Relaxed structures: Fm-3m HgF2(111) on F-43m GaAs(111)B

4 cells of HgF2(111) on 4 of GaAs(111)B, with [1-10] along [10-1]; the film is strained by +2.0% and +2.0% in the plane and −2.9% along its normal. The learned potential PET-MAD placed the film on the substrate, for up to three pairs of terminations. DFT then relaxed up to 6 Å on each side of the interface, with the rest of the substrate held and the rest of the film rigid, and the same atoms of each slab alone.

The interface (28 As, 56 F, 28 Ga and 28 Hg atoms), relaxed in r2SCAN+rVV10:
140
Lattice="7.9899 0 0 -3.9949 6.9194 0 0 0 56" pbc="T T F"
Ga 3.992 2.481 6.895
Ga -2.154 5.673 6.896
Ga 2.153 5.671 6.891
As -0.003 0.291 6.979
As -1.746 3.308 6.978
As 1.741 3.31 6.976
As 0 6.915 7.039
Ga 0.002 0.004 9.46
Ga -1.991 3.454 9.46
Ga 1.993 3.455 9.457
Ga 0.003 6.918 9.535
As 1.993 1.155 10.325
As 6.001 1.155 10.326
As 0.002 4.604 10.325
As 3.996 4.611 10.315
Ga 1.998 1.153 12.761
Ga 5.992 1.153 12.761
Ga 0 4.613 12.761
Ga 3.995 4.613 12.761
As 0 2.307 13.577
As 3.995 2.307 13.577
As -1.998 5.766 13.577
As 1.998 5.766 13.577
Ga 0 2.307 16.023
Ga 3.995 2.307 16.023
Ga -1.998 5.766 16.023
Ga 1.998 5.766 16.023
As 0 0 16.839
As 3.995 0 16.839
As -1.997 3.46 16.839
As 1.997 3.46 16.839
Ga 0 0 19.285
Ga 3.995 0 19.285
Ga -1.997 3.46 19.285
Ga 1.997 3.46 19.285
As 1.998 1.153 20.101
As 5.992 1.153 20.101
As 0 4.613 20.101
As 3.995 4.613 20.101
Ga 1.998 1.153 22.547
Ga 5.992 1.153 22.547
Ga 0 4.613 22.547
Ga 3.995 4.613 22.547
As 3.997 2.316 23.348
As 2.012 5.777 23.333
As 0 2.299 23.39
As -2.008 5.745 23.38
Ga 3.947 2.405 25.8
Ga 2.079 5.78 25.774
Ga 0.062 2.353 25.864
Ga -2.011 5.699 25.854
As 4.01 0.032 26.347
As 0.058 0.021 26.688
As 5.998 3.371 26.7
As 2.005 3.553 26.654
Hg -0.19 6.772 28.76
F 0.033 4.095 28.984
F 1.993 1.954 29.148
Hg 5.933 2.862 29.202
Ga 1.881 3.895 29.174
F 3.745 4.046 29.247
Hg 4.062 6.622 29.19
F 1.836 5.797 29.463
F -1.646 6.187 30.326
F 4.541 1.487 30.43
F -0.253 1.548 30.65
F 1.665 3.739 31.04
Hg 2.252 1.374 31.305
F 3.882 5.85 31.334
F -1.834 3.415 31.572
F -0.023 6.894 32.561
Hg -1.761 5.393 32.664
Hg 2.29 5.377 32.739
Hg 4.631 2.156 32.805
Hg -0.006 2.285 32.794
F 2.413 2.689 33.221
F 1.259 0.379 33.251
F 6.369 0.783 33.49
F 0.298 4.411 33.481
F 4.401 4.329 33.567
F 0.305 2.031 35.099
F 4.3 2.031 35.099
F -1.693 5.491 35.099
F 2.302 5.491 35.099
Hg 2.302 0.878 35.876
Hg 6.297 0.878 35.876
Hg 0.305 4.338 35.876
Hg 4.3 4.338 35.876
F -1.693 3.185 36.652
F 2.302 3.185 36.652
F -3.69 6.644 36.652
F 0.305 6.644 36.652
F 2.302 0.878 38.205
F 6.297 0.878 38.205
F 0.305 4.338 38.205
F 4.3 4.338 38.205
Hg -1.693 3.185 38.982
Hg 2.302 3.185 38.982
Hg -3.69 6.644 38.982
Hg 0.305 6.644 38.982
F 0.305 2.031 39.758
F 4.3 2.031 39.758
F -1.693 5.491 39.758
F 2.302 5.491 39.758
F -1.693 3.185 41.311
F 2.302 3.185 41.311
F -3.69 6.644 41.311
F 0.305 6.644 41.311
Hg 0.305 2.031 42.088
Hg 4.3 2.031 42.088
Hg -1.693 5.491 42.088
Hg 2.302 5.491 42.088
F 2.302 0.878 42.864
F 6.297 0.878 42.864
F 0.305 4.338 42.864
F 4.3 4.338 42.864
F 0.305 2.031 44.417
F 4.3 2.031 44.417
F -1.693 5.491 44.417
F 2.302 5.491 44.417
Hg 2.303 0.877 45.197
Hg 6.298 0.877 45.197
Hg 0.306 4.337 45.197
Hg 4.301 4.337 45.197
F -1.691 3.187 45.933
F 2.304 3.187 45.933
F -3.689 6.647 45.933
F 0.306 6.647 45.933
F 2.303 0.88 47.549
F 6.298 0.88 47.549
F 0.305 4.339 47.549
F 4.3 4.339 47.549
Hg -1.694 3.19 48.32
Hg 2.301 3.19 48.32
Hg -3.692 6.649 48.32
Hg 0.303 6.649 48.32
F 0.303 2.037 49.025
F 4.298 2.037 49.025
F -1.694 5.497 49.025
F 2.301 5.497 49.025

The strained slab of Fm-3m HgF2(111) alone (56 F and 28 Hg atoms), relaxed in r2SCAN+rVV10:
84
Lattice="7.9899 0 0 -3.9949 6.9194 0 0 0 33.6" pbc="T T F"
F 2.742 0.597 6.705
F 6.739 0.605 6.7
F -0.045 4.063 6.704
F 3.955 4.061 6.725
Hg -1.616 2.982 7.517
Hg 2.379 2.977 7.518
Hg -3.682 6.441 7.518
Hg 0.309 6.442 7.519
F 0.717 1.921 8.285
F 4.708 1.917 8.285
F -2.021 5.384 8.286
F 1.966 5.388 8.286
F -1.483 3.131 9.952
F 2.512 3.13 9.951
F 0.17 6.596 9.958
F 4.169 6.595 9.958
Hg 0.381 1.982 10.686
Hg 4.379 1.981 10.689
Hg -1.694 5.443 10.686
Hg 2.302 5.449 10.689
F 2.263 0.845 11.469
F 6.26 0.85 11.456
F 0.419 4.301 11.457
F 4.408 4.297 11.465
F 0.335 1.987 13.02
F 4.33 1.987 13.02
F -1.663 5.447 13.02
F 2.332 5.447 13.02
Hg 2.332 0.834 13.796
Hg 6.327 0.834 13.796
Hg 0.335 4.293 13.796
Hg 4.33 4.293 13.796
F -1.663 3.14 14.573
F 2.332 3.14 14.573
F -3.66 6.6 14.573
F 0.335 6.6 14.573
F 2.332 0.834 16.126
F 6.327 0.834 16.126
F 0.335 4.293 16.126
F 4.33 4.293 16.126
Hg -1.663 3.14 16.902
Hg 2.332 3.14 16.902
Hg -3.66 6.6 16.902
Hg 0.335 6.6 16.902
F 0.335 1.987 17.679
F 4.33 1.987 17.679
F -1.663 5.447 17.679
F 2.332 5.447 17.679
F -1.663 3.14 19.232
F 2.332 3.14 19.232
F -3.66 6.6 19.232
F 0.335 6.6 19.232
Hg 0.335 1.987 20.008
Hg 4.33 1.987 20.008
Hg -1.663 5.447 20.008
Hg 2.332 5.447 20.008
F 2.332 0.834 20.785
F 6.327 0.834 20.785
F 0.335 4.293 20.785
F 4.33 4.293 20.785
F 0.335 1.987 22.338
F 4.33 1.987 22.338
F -1.663 5.447 22.338
F 2.332 5.447 22.338
Hg 2.333 0.833 23.117
Hg 6.328 0.833 23.117
Hg 0.336 4.293 23.117
Hg 4.331 4.293 23.117
F -1.661 3.142 23.853
F 2.334 3.142 23.853
F -3.658 6.602 23.853
F 0.336 6.602 23.853
F 2.333 0.835 25.469
F 6.328 0.835 25.469
F 0.335 4.295 25.469
F 4.33 4.295 25.469
Hg -1.664 3.145 26.24
Hg 2.331 3.145 26.24
Hg -3.661 6.605 26.24
Hg 0.334 6.605 26.24
F 0.333 1.992 26.946
F 4.328 1.992 26.946
F -1.664 5.452 26.946
F 2.331 5.452 26.946
